Relaxed surfaces of Hg12Sn (Im-3)

Miller indices refer to the conventional cell with roughly a = 8.9 Å. A slab's termination, or an adsorbate's site, needn't be the most stable one. Unless it was free, the lattice is the bulk crystal's, which may come from another functional.

A (100) slab (36 Hg and 3 Sn atoms), relaxed in r2SCAN+rVV10 with the first 13 atoms held:
39
Lattice="8.6384 0 0 0 8.6384 0 0 0 25.7207" pbc="T T F"
Hg 2.802 0 11.507
Hg 5.836 0 11.507
Hg 4.319 2.755 11.459
Hg 4.319 5.884 11.459
Hg 0 1.565 12.745
Hg 1.517 4.319 12.697
Hg 7.121 4.319 12.697
Hg 0 7.074 12.745
Hg 2.755 1.517 14.261
Hg 5.884 1.517 14.261
Sn 4.319 4.319 14.261
Hg 2.755 7.121 14.261
Hg 5.884 7.121 14.261
Hg 0 1.593 7.108
Hg 0 7.046 7.108
Hg 1.652 4.319 7.153
Hg 6.986 4.319 7.153
Hg 2.705 0 8.09
Hg 5.934 0 8.09
Hg 4.319 2.745 8.216
Hg 4.319 5.894 8.216
Hg 1.585 2.778 9.965
Hg 7.054 2.778 9.965
Hg 1.585 5.86 9.965
Hg 7.054 5.86 9.965
Sn 0 0 10.21
Hg 0 1.586 15.641
Hg 0 7.052 15.641
Hg 1.534 4.319 15.737
Hg 7.104 4.319 15.737
Hg 2.838 0 17.124
Hg 5.801 0 17.124
Hg 4.319 2.783 17.309
Hg 4.319 5.856 17.309
Sn 0 0 18.173
Hg 1.539 2.804 18.491
Hg 7.1 2.804 18.491
Hg 1.539 5.834 18.491
Hg 7.1 5.834 18.491

A (110) slab (24 Hg and 2 Sn atoms), relaxed in r2SCAN+rVV10 with the first 12 atoms held:
26
Lattice="7.4811 0 0 -2.4937 7.0533 0 0 0 26.4293" pbc="T T F"
Hg -0.027 5.309 11.036
Hg -0.027 1.877 11.267
Hg 3.208 6.453 11.267
Hg 3.208 1.105 12.142
Hg 5.015 3.66 12.142
Hg 1.779 4.032 13.248
Hg -1.779 6.548 13.181
Hg -0.715 2.421 14.287
Hg 2.466 6.92 14.287
Hg 2.521 1.649 15.163
Hg 4.273 4.127 15.163
Hg 0.027 5.271 15.394
Hg 6.926 0.392 7.442
Hg 0.066 3.353 7.949
Hg 1.849 5.873 7.949
Hg 2.044 0.596 9.007
Hg 5.107 4.928 9.007
Hg 4.916 1.814 9.301
Sn 2.336 3.638 10.327
Sn -2.336 6.941 16.102
Hg 5.059 1.713 17.128
Hg 0.45 2.931 17.422
Hg 2.374 5.652 17.422
Hg 2.427 0.174 18.48
Hg 5.632 4.707 18.48
Hg 3.048 3.134 18.987

A (111) slab (60 Hg and 5 Sn atoms), relaxed in r2SCAN+rVV10 with the first 19 atoms held:
65
Lattice="12.2166 0 0 6.1083 10.5799 0 0 0 25.684" pbc="T T F"
Hg 11.11 2.927 11.063
Hg 16.343 8.158 11.063
Hg 9.196 10.075 11.063
Hg 7.215 0.6 12.127
Hg 3.021 4.032 12.127
Hg 8.09 5.948 12.127
Sn 6.108 3.527 12.842
Hg 11.11 5.404 12.815
Hg 14.198 6.92 12.815
Hg 11.341 8.836 12.815
Hg 10.235 0.133 12.869
Hg 1.106 1.649 12.869
Hg 6.984 8.797 12.869
Hg 4.127 1.105 13.557
Hg 9.196 3.021 13.557
Hg 5.002 6.453 13.557
Hg 13.323 4.127 14.621
Hg 9.129 7.559 14.621
Hg 14.198 9.475 14.621
Hg 13.364 4.016 7.176
Hg 9.013 7.578 7.176
Hg 14.273 9.566 7.176
Hg 7.019 1.924 7.467
Hg 4.265 3.54 7.467
Hg 7.041 5.116 7.467
Hg 11.326 1.695 7.643
Hg 17.302 8.961 7.643
Hg 8.022 10.504 7.643
Sn 12.217 7.053 8.242
Hg 10.225 4.555 8.323
Hg 15.376 6.578 8.323
Hg 11.049 10.027 8.323
Hg 9.1 0.729 9.604
Hg 2.19 2.334 9.604
Hg 7.035 7.516 9.604
Hg 5.192 1.795 10.193
Hg 8.066 3.599 10.193
Hg 5.067 5.186 10.193
Hg 13.166 5.206 10.372
Hg 10.142 7.155 10.372
Hg 13.342 8.799 10.372
Sn 0 0 10.598
Sn 12.217 7.053 15.086
Hg 11.268 1.848 15.312
Hg 17.199 8.834 15.312
Hg 8.183 10.478 15.312
Hg 7.15 1.867 15.491
Hg 4.15 3.455 15.491
Hg 7.025 5.258 15.491
Hg 10.027 4.719 16.08
Hg 15.333 6.324 16.08
Hg 11.29 10.117 16.08
Sn 0 0 17.442
Hg 9.057 0.476 17.361
Hg 1.991 2.498 17.361
Hg 7.276 7.606 17.361
Hg 13.108 5.358 18.041
Hg 10.303 7.129 18.041
Hg 13.239 8.673 18.041
Hg 5.175 1.937 18.217
Hg 7.952 3.513 18.217
Hg 5.198 5.129 18.217
Hg 11.069 3.037 18.508
Hg 16.268 8.068 18.508
Hg 9.312 10.055 18.508

A (321) slab (60 Hg and 5 Sn atoms), relaxed in r2SCAN+rVV10 with the first 21 atoms held:
65
Lattice="7.4811 0 0 -2.4937 18.6612 0 0 0 24.9619" pbc="T T F"
Hg 0.715 10.357 10.528
Hg -0.715 13.485 10.616
Hg -0.027 16.554 10.652
Hg -2.466 18.525 10.896
Hg -0.027 4.135 11.757
Hg 5.015 6.106 12.001
Hg 5.702 9.175 12.037
Hg 4.273 12.303 12.125
Hg 5.015 15.357 12.238
Hg 1.779 14.201 12.394
Sn 2.494 17.328 12.481
Hg 5.702 1.795 12.568
Hg 2.466 0.638 12.724
Hg 3.208 3.692 12.837
Hg 1.779 6.82 12.925
Hg 2.466 9.889 12.961
Hg 0.027 11.86 13.204
Hg -0.027 16.132 14.066
Hg 0.715 2.511 14.346
Hg 5.015 18.103 14.31
Hg -0.715 5.638 14.433
Hg 3.192 3.74 7.213
Hg 2.384 0.759 7.289
Hg 2.067 6.848 7.373
Hg 2.517 9.915 7.501
Hg 2.499 17.622 7.464
Hg -0.495 8.766 7.646
Hg 6.724 1.456 7.941
Hg 4.927 13.937 7.932
Hg 0.779 15.137 7.892
Hg 0.035 4.569 7.981
Sn 0.133 12.169 8.123
Hg -1.83 17.018 8.088
Hg 5.056 6.485 8.31
Hg 5.08 10.681 9.19
Hg 2.69 12.608 9.648
Hg 5.123 3.517 9.737
Hg 3.226 15.696 9.783
Hg 4.164 0.573 9.975
Hg 1.606 2.288 9.991
Hg 3.313 8.415 10.227
Sn 2.484 5.333 10.409
Hg -0.053 7.283 10.378
Hg 0.053 8.713 14.584
Sn 4.998 10.663 14.553
Hg 4.168 7.581 14.735
Hg -1.606 13.708 14.971
Hg 3.317 15.422 14.987
Hg 4.255 0.299 15.178
Hg 2.358 12.479 15.225
Hg 4.791 3.387 15.314
Hg 2.401 5.315 15.772
Hg 2.425 9.51 16.652
Sn -0.133 3.826 16.839
Hg -0.664 17.639 16.874
Hg 2.554 2.059 17.03
Hg -0.035 11.426 16.981
Hg 0.757 14.539 17.021
Hg 6.702 0.858 17.07
Hg 0.495 7.229 17.316
Hg 4.964 6.08 17.461
Hg 2.488 17.034 17.498
Hg 5.414 9.148 17.589
Hg 4.289 12.255 17.749
Hg 5.097 15.237 17.673

A (312) slab (60 Hg and 5 Sn atoms), relaxed in r2SCAN+rVV10 with the first 25 atoms held:
65
Lattice="7.4811 0 0 2.4937 18.6612 0 0 0 26.5836" pbc="T T F"
Hg 8.196 5.594 11.288
Hg 2.521 8.52 11.376
Hg 2.521 18.074 11.489
Hg 5.702 12.796 11.757
Hg 4.96 6.6 11.881
Hg 6.767 17.057 12.063
Hg 8.196 10.934 12.212
Hg 7.509 2.731 12.394
Hg 9.26 15.196 12.517
Hg 4.96 9.918 12.786
Hg 2.466 0.81 12.899
Hg 4.273 3.736 12.986
Sn 7.481 7.998 13.292
Hg 3.208 12.259 13.597
Hg 5.015 15.185 13.685
Hg 2.521 6.077 13.797
Hg 5.702 0.8 14.066
Hg 7.454 13.264 14.19
Hg 6.767 5.061 14.372
Hg 3.208 17.599 14.521
Hg 2.521 9.396 14.702
Hg 1.779 3.199 14.826
Hg 7.454 16.583 15.095
Hg 4.96 7.475 15.208
Hg 6.767 10.401 15.295
Hg 7.798 14.04 7.061
Hg 4.904 8.073 7.697
Hg 5.81 16.405 7.686
Hg 2.784 15.557 8.012
Hg 1.662 8.961 8.166
Hg 7.435 6.283 8.347
Hg 7.392 11.467 8.758
Hg 8.407 17.723 8.86
Sn 4.708 13.236 9.029
Hg 7.426 1.992 9.056
Hg 3.084 6.153 9.239
Hg 2.323 0.109 9.279
Hg 4.05 10.384 9.585
Hg 5.576 4.292 9.846
Hg 7.443 14.89 10.083
Hg 6.652 8.812 10.229
Hg 2.483 3.264 10.313
Hg 2.157 12.786 10.464
Hg 4.254 15.775 10.737
Sn 4.808 1.163 10.959
Sn 2.673 14.832 15.625
Hg 3.227 0.22 15.846
Hg 5.324 3.209 16.119
Hg 4.998 12.731 16.271
Hg 8.31 7.183 16.355
Hg 7.519 1.106 16.501
Hg 1.905 11.703 16.738
Hg 3.431 5.612 16.999
Hg 4.397 9.842 17.344
Hg 5.158 15.886 17.305
Hg 7.536 14.004 17.528
Sn 2.773 2.76 17.555
Hg 9.049 16.934 17.724
Hg 7.57 4.529 17.826
Hg 7.527 9.712 18.236
Hg 5.819 7.034 18.417
Hg 4.697 0.438 18.572
Hg 2.577 7.923 18.887
Hg 4.165 18.252 18.897
Hg 7.164 1.955 19.522

A (411) slab (60 Hg and 5 Sn atoms), relaxed in r2SCAN+rVV10 with the first 23 atoms held:
65
Lattice="12.2166 0 0 -6.1083 12.9577 0 0 0 24.5473" pbc="T T F"
Hg 9.129 5.144 10.529
Hg 1.106 9.541 10.475
Hg 10.235 1.93 11.052
Hg 6.984 7.167 11.244
Hg -1.106 11.627 11.212
Hg 7.215 2.771 11.299
Hg -0.875 7.23 11.267
Hg -4.127 12.468 11.459
Hg 5.002 4.857 12.037
Hg -3.021 9.253 11.982
Hg 4.127 1.533 12.174
Sn 6.108 10.078 12.274
Hg 1.981 5.666 12.373
Hg 1.106 2.342 12.511
Hg 3.021 10.903 12.565
Hg 4.127 7.689 13.088
Hg -1.106 4.428 13.248
Hg 11.341 0.032 13.303
Hg 1.106 8.53 13.335
Hg 0.875 12.926 13.28
Hg 8.09 5.269 13.495
Hg 9.196 2.054 14.018
Hg -1.106 10.616 14.073
Hg 10.77 0.462 7.438
Hg 7.759 1.329 7.628
Hg -0.98 6.132 7.647
Hg 5.736 9.119 7.651
Hg 3.067 10.656 7.805
Hg 10.021 3.37 7.965
Hg 7.134 4.378 8.135
Hg 8.261 7.289 8.366
Hg -1.399 9.005 8.465
Sn 0.168 11.614 8.454
Hg -2.608 12.828 8.454
Hg 1.142 1.459 9.015
Hg 4.97 6.197 8.965
Hg -4.154 10.363 9.11
Hg 5.203 2.169 9.169
Hg 1.72 6.793 9.16
Hg 3.009 3.973 9.845
Hg 5.264 11.995 9.989
Sn -0.045 3.97 10.138
Hg 4.029 8.771 10.204
Hg 2.079 12.898 10.397
Hg -2.079 7.259 14.15
Hg -4.029 11.386 14.344
Sn 6.154 3.229 14.409
Hg 6.953 8.162 14.558
Hg 3.1 3.226 14.702
Hg 4.389 0.406 15.387
Hg 0.905 5.03 15.379
Hg 4.154 9.793 15.437
Hg 4.967 5.74 15.532
Hg 1.138 1.002 15.582
Hg 2.608 7.329 16.093
Sn -0.168 8.543 16.094
Hg 1.399 11.151 16.083
Hg 3.956 12.867 16.181
Hg -1.025 2.821 16.412
Hg 8.304 3.829 16.582
Hg -3.067 9.501 16.742
Hg 7.088 1.067 16.9
Hg -1.651 5.869 16.919
Hg 6.48 11.037 16.896
Hg 7.555 6.737 17.11

A (201) slab (72 Hg and 6 Sn atoms), relaxed in r2SCAN+rVV10 with the first 30 atoms held:
78
Lattice="8.6384 0 0 0 19.3162 0 0 0 25.2949" pbc="T T F"
Hg 2.755 18.741 10.428
Hg 5.884 18.741 10.428
Hg 1.565 10.233 11.003
Hg 7.074 10.233 11.003
Hg 4.319 13.667 11.025
Hg 2.802 7.027 11.149
Hg 5.836 7.027 11.149
Hg 0 5.074 11.557
Sn 4.319 1.932 11.682
Hg 0 18.105 11.807
Hg 2.802 16.153 12.214
Hg 5.836 16.153 12.214
Hg 4.319 9.512 12.339
Hg 1.565 12.947 12.36
Hg 7.074 12.947 12.36
Hg 2.755 4.438 12.935
Hg 5.884 4.438 12.935
Hg 0 7.873 12.956
Hg 1.517 1.232 13.081
Hg 7.121 1.232 13.081
Hg 4.319 18.595 13.488
Sn 0 15.453 13.613
Hg 4.319 12.311 13.738
Hg 1.517 10.358 14.146
Hg 7.121 10.358 14.146
Hg 0 3.717 14.27
Hg 2.755 7.152 14.292
Hg 5.884 7.152 14.292
Hg 1.565 17.959 14.866
Hg 7.074 17.959 14.866
Hg 1.486 2.275 7.146
Hg 7.152 2.275 7.146
Hg 4.319 6.111 7.225
Hg 2.734 18.641 7.238
Hg 5.905 18.641 7.238
Hg 0 16.814 7.438
Hg 0 10.224 7.779
Hg 4.319 2.078 8.12
Hg 2.638 8.526 8.239
Hg 6.001 8.526 8.239
Sn 4.319 13.342 8.205
Hg 1.553 5.174 8.305
Hg 7.086 5.174 8.305
Hg 0 0.121 9.041
Hg 1.466 12.805 8.994
Hg 7.173 12.805 8.994
Hg 2.737 16 8.999
Hg 5.902 16 8.999
Hg 4.319 10.714 9.545
Hg 4.319 4.604 9.922
Sn 0 7.532 9.941
Hg 1.536 2.662 10.307
Hg 7.103 2.662 10.307
Hg 0 15.334 10.309
Hg 4.319 2.05 14.986
Hg 2.783 14.722 14.988
Hg 5.855 14.722 14.988
Sn 4.319 9.853 15.354
Hg 0 12.781 15.373
Hg 0 6.67 15.75
Hg 1.583 1.384 16.296
Hg 7.056 1.384 16.296
Hg 2.854 4.579 16.301
Hg 5.785 4.579 16.301
Hg 4.319 17.264 16.254
Hg 2.766 12.211 16.99
Hg 5.872 12.211 16.99
Sn 0 4.043 17.09
Hg 1.682 8.858 17.056
Hg 6.957 8.858 17.056
Hg 0 15.307 17.175
Hg 4.319 7.16 17.516
Hg 4.319 0.571 17.857
Hg 0 11.274 18.07
Hg 2.833 15.109 18.149
Hg 5.805 15.109 18.149
Hg 1.585 18.06 18.057
Hg 7.053 18.06 18.057

A (312) slab (60 Hg and 5 Sn atoms), relaxed in r2SCAN+rVV10 with the first 25 atoms held:
65
Lattice="7.4811 0 0 2.4937 18.6612 0 0 0 25.6744" pbc="T T F"
Hg 8.196 5.594 10.834
Hg 2.521 8.52 10.921
Hg 2.521 18.074 11.034
Hg 5.702 12.796 11.303
Hg 4.96 6.6 11.427
Hg 6.767 17.057 11.608
Hg 8.196 10.934 11.757
Hg 7.509 2.731 11.939
Hg 9.26 15.196 12.063
Hg 4.96 9.918 12.332
Hg 2.466 0.81 12.444
Hg 4.273 3.736 12.532
Sn 7.481 7.998 12.837
Hg 3.208 12.259 13.143
Hg 5.015 15.185 13.23
Hg 2.521 6.077 13.343
Hg 5.702 0.8 13.612
Hg 7.454 13.264 13.735
Hg 6.767 5.061 13.917
Hg 3.208 17.599 14.066
Hg 2.521 9.396 14.248
Hg 1.779 3.199 14.372
Hg 7.454 16.583 14.64
Hg 4.96 7.475 14.753
Hg 6.767 10.401 14.841
Hg 4.108 2.306 7.335
Hg 5.928 16.227 7.265
Hg 4.775 7.83 7.623
Hg 2.515 15.759 7.733
Hg 7.608 6.375 7.834
Hg 1.766 9.109 7.78
Hg 7.36 2.054 8.136
Hg 7.401 11.541 8.376
Hg 8.118 18.021 8.385
Sn 4.914 13.495 8.55
Hg 4.626 18.625 8.672
Hg 3.037 5.721 8.82
Hg 4.218 10.463 9.165
Hg 5.729 4.35 9.367
Hg 7.597 14.811 9.586
Hg 6.78 8.794 9.786
Hg 2.31 2.934 9.89
Hg 2.312 12.72 9.974
Hg 4.239 15.804 10.332
Sn 5.019 1.301 10.751
Sn 2.462 14.694 14.923
Hg 3.242 0.191 15.342
Hg 5.169 3.275 15.701
Hg 5.171 13.061 15.784
Hg 8.182 7.201 15.888
Hg 7.365 1.185 16.088
Hg 1.752 11.645 16.307
Hg 3.263 5.533 16.51
Hg 4.444 10.274 16.854
Hg 5.349 16.032 17.002
Sn 2.567 2.5 17.124
Hg 7.561 4.455 17.299
Hg 9.338 16.635 17.289
Hg 7.602 13.941 17.539
Hg 7.355 9.62 17.84
Hg 4.966 0.236 17.942
Hg 5.715 6.887 17.894
Hg 2.706 8.165 18.051
Hg 3.373 13.689 18.339
Hg 4.047 18.429 18.409

A (110) slab (24 Hg and 2 Sn atoms), relaxed in r2SCAN+rVV10 with the first 9 atoms held:
26
Lattice="7.4811 0 0 -2.4937 7.0533 0 0 0 25.4576" pbc="T T F"
Hg 4.96 1.783 11.103
Hg 0.715 2.927 11.334
Hg 2.466 5.404 11.334
Hg 2.521 0.133 12.209
Hg 5.702 4.632 12.209
Hg 3.208 3.021 13.248
Hg 6.767 0.505 13.316
Hg -0.027 3.393 14.355
Hg 1.779 5.948 14.355
Hg 1.854 3.979 6.818
Hg -1.869 6.611 6.912
Hg -0.69 2.4 8.138
Hg 2.494 6.904 8.138
Hg 2.507 1.626 8.925
Hg 4.29 4.148 8.925
Hg 0.031 5.268 9.149
Sn -2.377 6.97 10.479
Hg 1.807 0.686 15.176
Hg 4.943 5.121 15.176
Hg 4.931 1.803 15.436
Sn 1.859 3.976 16.612
Hg -0.431 5.595 17.515
Hg 0.043 1.738 17.562
Hg 3.363 6.433 17.562
Hg 3.275 1.152 18.171
Hg 4.993 3.582 18.171

A (431) slab (72 Hg and 6 Sn atoms), relaxed in r2SCAN+rVV10 with the first 28 atoms held:
78
Lattice="7.4811 0 0 2.4937 25.4309 0 0 0 24.3726" pbc="T T F"
Hg 6.767 4.809 10.528
Hg 8.196 21.6 10.456
Hg 6.767 24.707 10.827
Hg 7.509 7.84 10.918
Hg 4.273 6.674 10.968
Hg 4.96 2.329 11.142
Hg 7.454 15.293 11.115
Sn 4.987 9.781 11.339
Hg 5.015 17.233 11.537
Hg 2.521 4.27 11.563
Hg 5.702 12.888 11.71
Hg 2.466 11.722 11.761
Hg 5.702 20.286 11.851
Hg 3.208 14.753 12.15
Hg 4.273 23.393 12.222
Hg 1.779 17.86 12.521
Hg 2.521 0.994 12.612
Hg 9.26 25.258 12.662
Hg 2.466 8.446 12.809
Hg 2.466 20.913 12.836
Sn 7.481 2.934 13.033
Hg 7.509 10.387 13.231
Hg 7.509 22.854 13.257
Hg 0.715 6.041 13.404
Hg 4.96 4.875 13.455
Hg 8.196 13.44 13.546
Hg 5.702 7.906 13.844
Hg 6.767 16.546 13.917
Hg 6.256 11.252 7.273
Hg 9.189 18.569 7.314
Hg 2.549 21.522 7.366
Hg 6.629 20.385 7.58
Hg 7.599 3.626 7.722
Hg 7.292 16.136 7.821
Hg 5.019 5.455 7.992
Hg 4.881 18.081 7.981
Hg 4.975 25.364 8.128
Sn 7.464 23.347 8.223
Hg 5.832 1.097 8.324
Hg 5.46 8.399 8.39
Hg 3.306 3.037 8.557
Hg 1.85 5.938 8.914
Hg 2.184 8.958 8.854
Hg 3.664 11.632 8.872
Hg 1.339 13.6 8.932
Hg 5.137 14.288 8.95
Hg 4.837 22.057 9.409
Sn 2.967 16.312 9.603
Hg 2.577 24.091 9.788
Hg 7.565 11.031 9.962
Hg 0.904 1.686 10.103
Hg 7.507 18.457 10.097
Hg 3.143 19.611 10.133
Hg 4.338 18.535 14.239
Hg 4.084 11.03 14.27
Hg 7.456 19.689 14.276
Hg 4.903 1.685 14.41
Hg 4.904 14.056 14.584
Sn 4.514 21.834 14.77
Hg 2.644 16.09 14.964
Hg 2.344 23.859 15.423
Hg 6.142 24.546 15.441
Hg 1.323 1.084 15.5
Hg 2.803 3.758 15.519
Hg 3.137 6.777 15.459
Hg 1.682 9.679 15.816
Hg 7.008 4.317 15.983
Hg 6.637 11.618 16.048
Sn 7.498 14.799 16.15
Hg 2.507 12.782 16.245
Hg 7.449 7.261 16.38
Hg 2.6 20.065 16.391
Hg 7.67 22.011 16.552
Hg 4.87 9.089 16.651
Hg 8.333 17.762 16.793
Hg 4.932 16.625 17.006
Hg 6.212 1.463 17.1
Hg 5.773 19.577 17.059

A (210) slab (72 Hg and 6 Sn atoms), relaxed in r2SCAN+rVV10 with the first 36 atoms held:
78
Lattice="8.6384 0 0 0 19.3162 0 0 0 26.3594" pbc="T T F"
Hg 1.565 6.473 10.857
Hg 7.074 6.473 10.857
Hg 1.517 3.331 10.982
Hg 7.121 3.331 10.982
Hg 0 9.533 11.003
Hg 4.319 7.851 11.493
Hg 2.802 14.054 11.514
Hg 5.836 14.054 11.514
Hg 2.755 10.911 11.639
Hg 5.884 10.911 11.639
Hg 0 18.659 12.068
Sn 0 15.453 12.214
Hg 0 12.247 12.36
Hg 2.755 0.678 12.789
Hg 5.884 0.678 12.789
Hg 4.319 3.738 12.935
Hg 2.802 16.852 12.914
Hg 5.836 16.852 12.914
Hg 0 2.056 13.425
Hg 1.517 8.259 13.446
Hg 7.121 8.259 13.446
Hg 1.565 5.116 13.571
Hg 7.074 5.116 13.571
Hg 4.319 12.864 13.999
Sn 4.319 9.658 14.146
Hg 4.319 6.452 14.292
Hg 1.565 14.2 14.72
Hg 7.074 14.2 14.72
Hg 1.517 11.057 14.845
Hg 7.121 11.057 14.845
Hg 0 17.26 14.866
Hg 2.802 2.464 15.377
Hg 5.836 2.464 15.377
Hg 4.319 15.578 15.356
Hg 2.755 18.638 15.502
Hg 5.884 18.638 15.502
Hg 2.761 6.273 7.57
Hg 5.878 6.273 7.57
Hg 2.752 3.153 7.795
Hg 5.886 3.153 7.795
Hg 0 11.225 8.18
Hg 0 1.889 8.309
Hg 0 4.973 8.372
Sn 0 8.281 8.405
Hg 4.319 14.916 8.688
Hg 2.797 12.201 8.819
Hg 5.842 12.201 8.819
Hg 2.864 9.075 8.94
Hg 5.774 9.075 8.94
Hg 1.594 16.383 9.078
Hg 7.045 16.383 9.078
Hg 0 13.799 9.535
Hg 1.855 19.313 9.636
Hg 6.783 19.313 9.636
Hg 4.319 5.093 10.125
Sn 4.319 1.829 10.442
Hg 4.319 17.576 10.363
Sn 0 3.966 15.917
Hg 0 7.535 15.997
Hg 0 0.702 16.234
Hg 2.464 5.798 16.723
Hg 6.175 5.798 16.723
Hg 4.319 11.312 16.825
Hg 2.725 8.728 17.281
Hg 5.913 8.728 17.281
Hg 1.455 16.036 17.419
Hg 7.183 16.036 17.419
Hg 1.522 12.91 17.54
Hg 7.116 12.91 17.54
Hg 0 10.195 17.671
Hg 4.319 0.822 17.987
Sn 4.319 16.83 17.955
Hg 4.319 3.906 18.051
Hg 4.319 13.886 18.18
Hg 1.567 2.641 18.564
Hg 7.072 2.641 18.564
Hg 1.559 18.838 18.789
Hg 7.08 18.838 18.789

A (413) slab (72 Hg and 6 Sn atoms), relaxed in r2SCAN+rVV10 with the first 36 atoms held:
78
Lattice="7.4811 0 0 -2.4937 25.4309 0 0 0 26.678" pbc="T T F"
Hg 1.779 15.901 11.067
Hg 4.96 20.194 11.059
Hg 4.96 7.283 11.214
Hg 0.715 11.63 11.15
Hg 0.027 0.089 11.476
Hg 4.96 10.67 11.814
Hg 0.027 3.477 12.076
Hg 1.779 24.561 12.14
Hg 5.015 15.996 12.231
Hg 0.715 20.289 12.222
Hg 3.208 13.074 12.409
Sn 0 8.803 12.492
Hg 4.273 4.532 12.575
Hg 2.466 1.61 12.753
Hg 3.208 18.476 12.844
Hg 4.273 22.748 12.761
Hg -0.027 14.129 12.908
Hg 2.521 6.936 13.17
Hg -0.027 17.517 13.508
Hg 6.767 5.976 13.834
Hg 2.521 10.323 13.77
Hg 5.702 1.705 13.917
Hg 0.027 22.843 13.925
Hg -1.779 19.921 14.103
Sn 2.494 15.65 14.186
Hg -0.715 11.378 14.269
Hg 4.96 8.457 14.447
Hg 1.779 4.164 14.456
Hg -1.779 25.323 14.538
Hg 2.466 20.976 14.602
Hg 5.015 13.783 14.864
Hg 2.466 24.363 15.202
Hg 1.779 12.823 15.528
Hg 5.015 17.17 15.464
Hg 5.015 4.259 15.619
Hg 0.715 8.552 15.611
Hg 1.208 22.903 7.671
Hg 4.054 20.816 8.029
Hg -1.831 23.419 8.014
Hg -0.023 15.133 8.678
Hg 0.086 2.061 8.756
Hg 3.27 6.33 8.861
Hg 3.212 24.905 8.882
Hg 4.286 16.031 8.962
Hg 2.589 0.248 9.184
Hg 2.582 13.325 9.278
Hg 5.9 4.67 9.439
Sn 0.066 20.377 9.389
Hg 2.518 18.506 9.519
Hg 2.384 3.627 10.042
Hg 2.602 9.242 10.411
Hg 5.646 13.376 10.372
Hg -0.834 17.65 10.357
Hg 2.544 22.162 10.423
Hg 0.686 6.359 10.609
Sn 4.888 1.866 10.902
Hg -0.759 23.057 10.884
Hg 3.253 1.395 15.794
Sn 5.087 22.587 15.776
Hg 1.808 18.094 16.069
Hg -0.05 2.291 16.255
Hg 3.327 6.803 16.321
Hg 4.329 11.076 16.306
Hg -0.109 15.211 16.267
Hg 0.11 20.826 16.636
Hg -0.025 5.947 17.159
Hg 4.075 19.783 17.239
Sn 2.428 4.076 17.289
Hg -0.088 11.128 17.4
Hg -0.095 24.205 17.494
Hg 5.689 8.422 17.716
Hg -0.777 18.123 17.817
Hg 4.269 24.979 17.796
Hg 2.407 22.391 17.922
Hg 2.516 9.32 18
Hg 5.921 3.637 18.649
Hg 4.324 1.033 18.664
Hg 1.286 1.55 19.007

A (211) slab (36 Hg and 3 Sn atoms), relaxed in r2SCAN+rVV10 with the first 13 atoms held:
39
Lattice="7.4811 0 0 0 12.2166 0 0 0 24.3158" pbc="T T F"
Hg 1.779 8.09 10.667
Hg 3.208 5.002 11.172
Hg 5.702 3.088 11.267
Hg 2.466 1.981 11.638
Sn 4.987 0 11.772
Hg 0.027 10.235 11.905
Hg 4.273 9.129 12.277
Hg 6.767 7.215 12.372
Hg 0.715 4.127 12.877
Hg 0.027 1.106 13.421
Hg 2.521 6.984 13.516
Hg 4.96 5.002 13.649
Hg 2.466 11.341 13.555
Hg 6.661 1.75 7.288
Hg 0.94 11.418 7.409
Hg 3.277 9.23 7.815
Hg 3.839 0.781 8.103
Hg 0.045 8.338 8.084
Hg 4.852 3.967 8.328
Hg 1.73 2.963 8.644
Sn 2.398 6.021 8.555
Hg 5.716 10.54 9.14
Hg 5.081 7.299 9.748
Hg 7.325 5.185 9.917
Hg 0.009 0.898 10.137
Hg 2.422 11.174 10.214
Hg 4.316 2.063 14.14
Hg 5.75 10.996 14.617
Hg 0.744 9.111 14.834
Sn 0.025 5.851 15.259
Hg 5.117 8.061 15.303
Hg 2.456 3.957 15.666
Hg 1.83 1.011 16.029
Hg 6.739 2.874 16.041
Hg 3.217 10.264 16.651
Hg 4.87 0.662 16.94
Hg 2.436 7.217 16.87
Hg 4.842 5.257 16.956
Hg 0.043 11.066 17.218

A (211) slab (36 Hg and 3 Sn atoms), relaxed in r2SCAN+rVV10 with the first 17 atoms held:
39
Lattice="7.4811 0 0 0 12.2166 0 0 0 24.8211" pbc="T T F"
Hg 5.015 7.215 10.533
Hg 0.027 0.875 10.628
Hg 7.454 5.233 10.667
Hg 2.466 11.11 10.761
Hg 1.779 8.09 11.305
Hg 3.208 5.002 11.811
Hg 5.702 3.088 11.905
Hg 2.466 1.981 12.277
Sn 4.987 0 12.411
Hg 0.027 10.235 12.544
Hg 4.273 9.129 12.916
Hg 6.767 7.215 13.01
Hg 0.715 4.127 13.516
Hg 0.027 1.106 14.06
Hg 2.521 6.984 14.154
Hg 2.466 11.341 14.193
Hg 4.96 5.002 14.288
Hg 7.253 5.593 7.397
Hg 4.833 11.529 7.404
Hg 6.63 1.798 7.774
Hg 0.899 11.417 8.015
Hg 3.145 9.119 8.239
Hg 4.907 4.144 8.625
Hg 0.003 8.348 8.702
Sn 2.703 6.114 9.048
Hg 1.547 3.153 9.109
Hg 3.875 1.364 9.484
Hg 5.656 10.25 10.06
Hg 4.319 1.966 14.761
Hg 6.1 10.852 15.337
Hg 0.947 9.064 15.712
Sn 7.272 6.103 15.773
Hg 2.491 3.868 16.119
Hg 5.068 8.072 16.196
Hg 6.83 3.098 16.582
Hg 1.594 0.8 16.806
Hg 3.345 10.418 17.047
Hg 5.141 0.688 17.417
Hg 2.722 6.623 17.424
